Relaxed surfaces of Ga2Pd2O7 (C2/m)

Miller indices refer to the conventional cell with roughly a = 13.7 Å, b = 3.1 Å, c = 12.8 Å, beta = 111.4°. A slab's termination, or an adsorbate's site, needn't be the most stable one. Unless it was free, the lattice is the bulk crystal's, which may come from another functional.

A (20-1) slab (8 Ga, 28 O and 8 Pd atoms), relaxed in r2SCAN:
44
Lattice="3.0824 0 0 1.5412 12.1626 0 0 0 27.4528" pbc="T T F"
O 3.082 11.799 7.479
O 1.541 9.05 7.677
Ga 3.082 10.063 7.886
Ga 3.082 0.721 8.31
O 1.541 1.827 8.463
O 3.082 4.17 8.742
O 3.082 6.869 9.293
Pd 1.541 8.155 9.554
Pd 1.541 3.384 9.679
O 3.082 9.46 9.788
O 1.541 11.66 9.791
O 3.082 2.527 10.656
O 1.541 4.851 11.028
Pd 3.082 11.141 10.957
Pd 3.082 6.099 11.155
O 1.541 7.395 11.378
O 1.541 0.577 12.041
O 1.541 10.532 12.086
Ga 3.082 1.75 12.355
O 3.082 5.484 13.059
O 1.541 2.781 13.205
Ga 1.541 4.604 13.566
Ga 1.541 11.16 13.886
O 3.082 0.822 14.248
O 3.082 10.281 14.394
Ga 1.541 1.852 15.098
O 3.082 3.025 15.412
O 1.541 5.233 15.367
O 1.541 8.37 16.075
Pd 3.082 9.666 16.298
O 1.541 10.914 16.425
Pd 3.082 4.624 16.495
O 1.541 1.075 16.797
O 1.541 4.105 17.661
O 3.082 6.305 17.665
Pd 3.082 0.219 17.774
Pd 1.541 7.61 17.899
O 3.082 8.896 18.16
O 3.082 11.595 18.711
O 3.082 1.775 18.99
Ga 1.541 2.881 19.143
Ga 3.082 5.702 19.567
O 1.541 6.715 19.776
O 3.082 3.966 19.974

A (100) slab (8 Ga, 28 O and 8 Pd atoms), relaxed in r2SCAN:
44
Lattice="3.0824 0 0 0 12.8898 0 0 0 29.6693" pbc="T T F"
O 0 9.263 7.064
Pd 1.541 8.465 7.947
O 0 7.412 8.735
O 1.541 9.694 9.48
O 1.541 5.486 10.265
Ga 0 6.48 10.352
Ga 0 9.722 10.621
O 0 2.854 10.72
O 1.541 0.211 11.354
Pd 1.541 3.876 11.543
O 0 8.013 11.496
O 1.541 10.28 11.836
Pd 0 1.285 12.024
O 0 4.868 12.312
O 1.541 2.353 12.787
Ga 1.541 8.442 12.902
Ga 1.541 11.792 13.031
O 0 12.74 13.393
O 1.541 6.659 13.462
O 0 9.047 13.797
Pd 0 5.617 14.159
O 1.541 4.545 14.844
O 1.541 11.049 14.825
Pd 0 9.977 15.511
O 0 6.547 15.872
O 1.541 8.935 16.207
O 0 2.854 16.276
Ga 1.541 3.801 16.638
Ga 1.541 7.152 16.768
O 1.541 0.351 16.882
O 0 10.725 17.358
Pd 0 1.419 17.645
O 1.541 5.314 17.834
Pd 1.541 11.718 18.126
O 0 7.58 18.173
O 1.541 2.493 18.315
O 0 12.74 18.949
Ga 0 5.871 19.049
Ga 0 9.113 19.317
O 1.541 10.108 19.404
O 1.541 5.9 20.19
O 0 8.182 20.935
Pd 1.541 7.129 21.723
O 0 6.331 22.605

A (40-3) slab (16 Ga, 56 O and 16 Pd atoms), relaxed in r2SCAN:
88
Lattice="3.0824 0 0 1.5412 26.4113 0 0 0 26.9077" pbc="T T F"
O 3.082 10.253 6.925
O 1.541 8.152 7.634
O 1.541 24.33 7.925
O 1.541 2.618 8.025
O 1.541 5.653 8.008
Pd 3.082 6.983 7.959
Pd 1.541 10.078 8.126
O 3.082 0.292 8.396
O 1.541 12.033 8.435
Ga 3.082 25.589 8.463
O 3.082 16.46 8.589
O 3.082 21.715 8.831
Ga 1.541 22.748 8.754
Pd 3.082 2.142 9.138
Ga 3.082 12.92 9.136
Ga 1.541 16.09 9.365
O 3.082 9.845 9.45
O 1.541 14.141 9.631
Pd 1.541 5.194 9.939
O 3.082 3.935 10.032
O 3.082 6.497 9.96
O 3.082 24.731 10.18
O 1.541 1.635 10.317
O 1.541 22.609 10.759
Pd 3.082 21.312 10.876
O 3.082 12.346 10.999
O 1.541 20.013 10.964
O 1.541 16.941 11.099
Ga 3.082 10.478 11.194
Pd 1.541 24.531 11.44
Ga 1.541 13.684 11.615
O 3.082 14.763 11.843
O 1.541 4.907 11.935
O 1.541 9.76 11.937
O 1.541 26.367 11.994
Ga 1.541 1.12 12.124
Pd 3.082 16.639 12.345
Ga 3.082 4.155 12.569
O 3.082 2.307 12.74
O 3.082 24.223 12.675
O 3.082 21.037 12.84
Pd 1.541 19.722 12.96
O 3.082 18.496 13.096
O 1.541 12.893 13.327
O 1.541 16.42 13.58
O 3.082 10.817 13.812
Pd 1.541 9.591 13.948
O 3.082 8.276 14.067
O 1.541 0.594 14.168
O 3.082 5.09 14.233
Ga 3.082 25.158 14.339
Pd 3.082 12.674 14.563
Ga 3.082 1.781 14.784
O 1.541 2.946 14.913
O 1.541 19.553 14.97
O 1.541 24.406 14.973
O 3.082 14.55 15.064
Ga 1.541 15.629 15.292
Pd 1.541 4.782 15.468
Ga 3.082 18.835 15.714
O 1.541 12.372 15.808
O 1.541 9.3 15.943
O 3.082 16.967 15.909
Pd 3.082 8.001 16.032
O 1.541 6.704 16.149
O 3.082 1.267 16.591
O 3.082 4.582 16.727
O 3.082 22.816 16.948
O 3.082 25.378 16.876
Pd 1.541 24.119 16.968
O 1.541 15.172 17.277
Ga 1.541 13.223 17.543
O 3.082 19.468 17.457
Pd 1.541 0.76 17.77
Ga 3.082 16.393 17.771
O 3.082 7.598 18.077
Ga 1.541 6.565 18.154
O 3.082 12.853 18.319
Ga 3.082 3.724 18.445
O 1.541 2.61 18.511
O 1.541 17.28 18.473
Pd 1.541 19.235 18.782
O 3.082 0.283 18.883
Pd 3.082 22.33 18.948
O 1.541 23.66 18.9
O 1.541 4.983 18.983
O 1.541 21.161 19.274
O 3.082 19.06 19.983

A (10-1) slab (8 Ga, 28 O and 8 Pd atoms), relaxed in r2SCAN:
44
Lattice="3.0824 0 0 0 14.9855 0 0 0 24.7049" pbc="T T F"
O 0 9.375 6.866
O 0 0.836 7.231
O 1.541 11.474 7.937
Ga 1.541 0.657 8.067
O 1.541 7.498 8.075
Pd 1.541 9.497 8.067
Ga 0 12.495 8.471
Pd 0 6.42 8.63
O 1.541 13.778 8.723
O 1.541 5.122 8.915
O 0 9.569 9.379
O 1.541 1.834 9.593
O 0 12.298 10.4
O 0 6.307 10.668
Ga 1.541 13.732 10.768
O 0 14.837 10.801
Pd 0 1.804 10.874
Pd 1.541 5.012 10.904
Ga 0 10.524 10.987
O 0 3.799 11.178
O 1.541 9.91 11.782
O 1.541 1.845 12.138
O 1.541 13.141 12.566
O 1.541 5.076 12.923
O 0 11.187 13.527
Ga 0 4.461 13.718
Pd 1.541 9.973 13.801
Pd 0 13.182 13.831
O 0 0.149 13.904
Ga 1.541 1.254 13.937
O 0 8.679 14.037
O 0 2.687 14.305
O 1.541 13.151 15.112
O 0 5.416 15.326
O 1.541 9.864 15.79
O 1.541 1.208 15.982
Pd 0 8.566 16.075
Ga 0 2.49 16.234
Pd 1.541 5.488 16.638
O 1.541 7.488 16.63
Ga 1.541 14.329 16.638
O 1.541 3.511 16.768
O 0 14.149 17.474
O 0 5.611 17.839
